Relaxed point defects in Zr4Sn2NC (Pmma)

Each is one defect in a periodic cell, named by the atoms that it adds and removes. Nearby atoms may have rearranged, and its site needn't be the most stable one. Unless it was free, the lattice is the bulk crystal's, which may come from another functional.

One N vacancy (C12N11Sn24Zr48), relaxed in r2SCAN:
95
Lattice="0 0 -11.5237 0 10.0234 5.7619 14.6658 0 23.0474" pbc="T T T"
Zr 1.244 1.671 -6.713
N 0 0 -5.762
N 0 3.34 -5.762
N 0 6.646 -5.762
Sn 3.664 1.657 -4.799
Zr 1.256 0 -3.828
Zr 1.262 3.347 -3.848
Zr 1.255 6.694 -3.849
C 0.004 1.679 -2.898
C 0 5.012 -2.881
Sn 3.668 0 -1.895
Sn 3.668 3.347 -1.916
Sn 3.664 6.682 -1.922
Zr 1.271 1.742 -0.986
Zr 6.083 1.672 -0.958
Zr 1.246 5.023 -0.961
Zr 1.244 8.353 -0.951
N 0 3.378 0
N 0 6.683 0
Sn 3.668 1.657 0.95
Sn 3.664 5 0.961
Sn 3.664 8.366 0.963
Zr 6.068 0 1.922
Zr 1.255 3.329 1.913
Zr 6.075 3.342 1.918
Zr 1.262 6.677 1.914
Zr 6.067 6.683 1.918
Zr 1.277 0 1.964
C 7.333 1.671 2.882
C 0 5.012 2.881
C 0.004 8.344 2.864
Sn 3.663 0 3.848
Zr 8.589 0 3.848
Sn 3.664 3.341 3.84
Sn 3.668 6.677 3.846
Zr 6.082 1.672 4.805
Zr 1.246 5 4.801
Zr 6.083 5.01 4.805
Zr 1.271 8.281 4.776
Zr 6.083 8.351 4.804
N 7.333 0 5.762
N 7.333 3.341 5.762
N 7.333 6.68 5.762
Zr 8.584 1.672 6.719
Sn 3.664 5.024 6.723
Zr 8.583 5.01 6.718
Sn 3.668 8.367 6.712
Zr 6.076 0 7.676
Sn 11.003 0 7.676
Zr 6.067 3.341 7.68
Zr 6.075 6.681 7.68
C 7.333 1.671 8.642
C 7.333 5.012 8.643
C 7.333 8.352 8.644
Zr 8.598 0 9.601
Zr 13.389 0 9.56
Zr 8.591 3.342 9.605
Zr 8.599 6.683 9.606
Sn 10.997 1.657 10.574
Zr 6.083 5.013 10.567
Sn 11.002 5 10.563
Zr 6.082 8.352 10.567
N 7.333 0 11.524
N 7.333 3.344 11.524
N 7.333 6.682 11.524
Zr 8.583 1.672 12.482
Zr 13.395 1.742 12.51
Zr 8.583 5.013 12.48
Zr 13.42 5.023 12.484
Zr 8.584 8.352 12.481
Sn 10.998 0 13.419
Sn 10.998 3.347 13.44
Sn 11.002 6.682 13.446
C 14.662 1.679 14.422
C 7.333 5.012 14.405
C 7.333 8.352 14.404
Zr 13.41 0 15.352
Zr 8.599 3.341 15.368
Zr 13.404 3.347 15.371
Zr 8.591 6.681 15.367
Zr 13.411 6.694 15.372
Sn 11.002 1.657 16.322
Sn 11.002 5.024 16.325
Sn 10.997 8.367 16.336
Zr 13.422 1.671 18.236
Zr 13.42 5 18.246
Zr 8.583 8.351 18.244
Zr 13.395 8.281 18.272
Sn 11.002 3.341 19.207
Sn 10.998 6.677 19.202
C 14.662 8.344 20.184
Zr 13.411 3.329 21.134
Zr 13.404 6.677 21.133
Sn 11.002 8.366 22.084
Zr 13.422 8.353 23.998
